Relaxed point defects in MgHg2Cd2Te5 (I-4m2)

Each is one defect in a periodic cell, named by the atoms that it adds and removes. Nearby atoms may have rearranged, and its site needn't be the most stable one. Unless it was free, the lattice is the bulk crystal's, which may come from another functional.

One interstitial O atom (Cd10Hg10Mg5OTe25, charge -1, atomic moments summing to 0.6 μB), relaxed in r2SCAN+rVV10:
51
Lattice="9.2116 4.6058 0 4.6058 -9.2116 0 2.3029 2.3029 -16.217" pbc="T T T"
Mg 11.54 -2.31 -16.211
Mg 6.906 2.308 -16.199
Mg 11.485 2.329 -16.202
Te 6.943 -4.605 -14.684
Te 6.879 -0.014 -14.675
Te 11.522 0.007 -14.692
Te 11.558 -4.604 -14.634
Te 11.468 4.617 -14.627
Cd 9.207 -0.028 -13.067
Cd 13.833 0.036 -13.064
Cd 9.241 -4.613 -13.023
Cd 4.579 0.01 -13.024
Cd 9.207 4.61 -12.879
Te 4.668 -2.286 -11.396
Te 9.152 -2.312 -11.4
Te 13.781 -2.204 -11.428
Te 9.246 2.211 -11.428
Te 4.606 2.304 -11.389
Hg 6.874 -6.749 -9.793
Hg 11.437 -2.227 -9.774
Hg 6.94 2.144 -9.793
Hg 11.589 2.222 -9.778
Hg 6.91 -2.295 -9.632
O 9.209 4.604 -9.392
Te 11.992 -4.623 -8.377
Te 1.821 0.018 -8.382
Te 11.52 0.002 -8.059
Te 6.999 -4.592 -8.024
Te 6.822 -0.004 -8.015
Hg 9.64 -4.672 -6.713
Hg 4.173 0.055 -6.718
Hg 9.172 -0.023 -6.451
Hg 4.656 -4.577 -6.447
Hg 9.217 4.609 -6.153
Te 9.22 -2.373 -4.883
Te 4.596 -2.229 -4.871
Te 4.601 2.298 -4.889
Te 4.607 -6.825 -4.698
Te 9.206 2.224 -4.704
Cd 6.912 -2.302 -3.273
Cd 6.993 -6.874 -3.181
Cd 2.371 -2.323 -3.171
Cd 11.436 -2.283 -3.177
Cd 6.818 2.262 -3.191
Te 11.52 -4.619 -1.566
Te 2.313 0.007 -1.552
Te 6.935 -4.57 -1.545
Te 6.892 -0.033 -1.548
Te 11.501 -0.002 -1.511
Mg 4.624 -4.611 -0.018
Mg 9.214 4.595 -0.004

One interstitial O atom (Cd20Hg20Mg10OTe50, charge -2), relaxed in r2SCAN+rVV10:
101
Lattice="13.8174 -4.6058 0 -4.6058 -13.8174 0 2.3029 2.3029 -16.217" pbc="T T T"
Mg 12.195 -6.904 -15.771
Mg 1.621 -2.322 -15.775
O 13.816 -6.918 -14.72
Te 6.913 -4.599 -14.663
Te 11.381 -4.438 -14.651
Te 6.953 -0.02 -14.652
Te 2.462 0.132 -14.663
Te 6.931 -13.768 -14.646
Te 11.504 -13.823 -14.624
Te 11.342 -9.352 -14.648
Te 2.273 -9.267 -14.636
Te 6.863 -9.193 -14.644
Te 2.436 -4.785 -14.649
Cd 13.828 -5.072 -13.352
Cd -0.013 -4.158 -13.353
Cd 4.638 -13.851 -12.994
Cd 4.573 -9.191 -12.99
Cd -0.016 -9.138 -12.956
Cd 4.664 -4.633 -12.97
Cd 9.16 -4.576 -12.961
Cd 4.682 0.059 -12.969
Cd 9.208 -13.885 -12.945
Cd 9.125 -9.28 -12.946
Te -0.009 -6.692 -11.563
Te 13.823 -2.525 -11.571
Te 4.609 -11.522 -11.378
Te 9.221 -6.925 -11.373
Te 4.602 -2.285 -11.381
Te 9.202 -11.578 -11.319
Te 0.018 -11.454 -11.344
Te 4.634 -6.922 -11.328
Te 9.205 -2.291 -11.314
Te 13.823 -6.919 -11.194
Hg -2.425 -11.482 -9.855
Hg 2.184 -6.907 -9.872
Hg 11.65 -11.527 -9.822
Hg 11.661 -2.32 -9.837
Hg 2.319 -11.508 -9.711
Hg 6.891 -11.521 -9.705
Hg 6.957 -6.94 -9.691
Hg 6.871 -2.266 -9.709
Hg 11.481 -6.931 -9.64
Hg 2.351 -2.329 -9.635
Te -2.297 -9.217 -8.153
Te 6.899 -13.871 -8.138
Te 11.489 -9.275 -8.078
Te 2.342 -9.165 -8.143
Te 6.898 -9.228 -8.053
Te 2.336 -4.676 -8.081
Te 6.868 -4.601 -8.106
Te 11.497 -4.576 -8.087
Te 2.352 0.057 -8.128
Te 2.301 -13.799 -8.047
Hg 9.21 -13.827 -6.524
Hg 0.026 -9.231 -6.547
Hg 0.002 -4.61 -6.483
Hg 9.173 -4.591 -6.49
Hg 13.857 -4.617 -6.531
Hg -0.025 -13.826 -6.409
Hg 4.638 -13.808 -6.445
Hg 9.216 -9.253 -6.405
Hg 4.576 -9.169 -6.411
Hg 4.605 -4.667 -6.391
Te 9.215 -16.129 -4.86
Te 0.062 -6.951 -4.871
Te 9.151 -6.89 -4.851
Te 0.048 -2.29 -4.87
Te 9.174 -11.576 -4.822
Te 0.016 -11.489 -4.824
Te 4.663 -11.504 -4.798
Te 4.545 -2.328 -4.792
Te 9.19 -2.304 -4.817
Te 4.614 -6.923 -4.703
Cd 11.545 -11.584 -3.298
Cd 11.517 -6.854 -3.323
Cd 6.911 -16.144 -3.221
Cd -2.305 -11.491 -3.217
Cd 2.33 -11.521 -3.202
Cd 6.876 -2.308 -3.2
Cd 6.936 -11.39 -3.079
Cd 6.941 -7.028 -3.066
Cd 2.27 -6.809 -3.088
Cd 2.259 -2.445 -3.089
Te 11.513 -9.213 -1.855
Te -2.303 -13.818 -1.618
Te 2.296 -13.823 -1.552
Te 6.893 -13.829 -1.603
Te -2.29 -9.219 -1.55
Te 2.38 -9.225 -1.57
Te 6.838 -4.602 -1.566
Te 11.5 -4.615 -1.573
Te 2.044 -4.63 -1.357
Te 7.159 -9.213 -1.344
Mg 9.227 -18.369 -0.029
Mg 9.186 -13.874 -0.016
Mg -0.031 -13.843 -0.002
Mg 4.62 -13.79 0.001
Mg 0.062 -9.305 -0.03
Mg 4.716 -9.206 -0.022
Mg 4.489 -4.607 -0.036
Mg 9.161 -4.522 -0.034
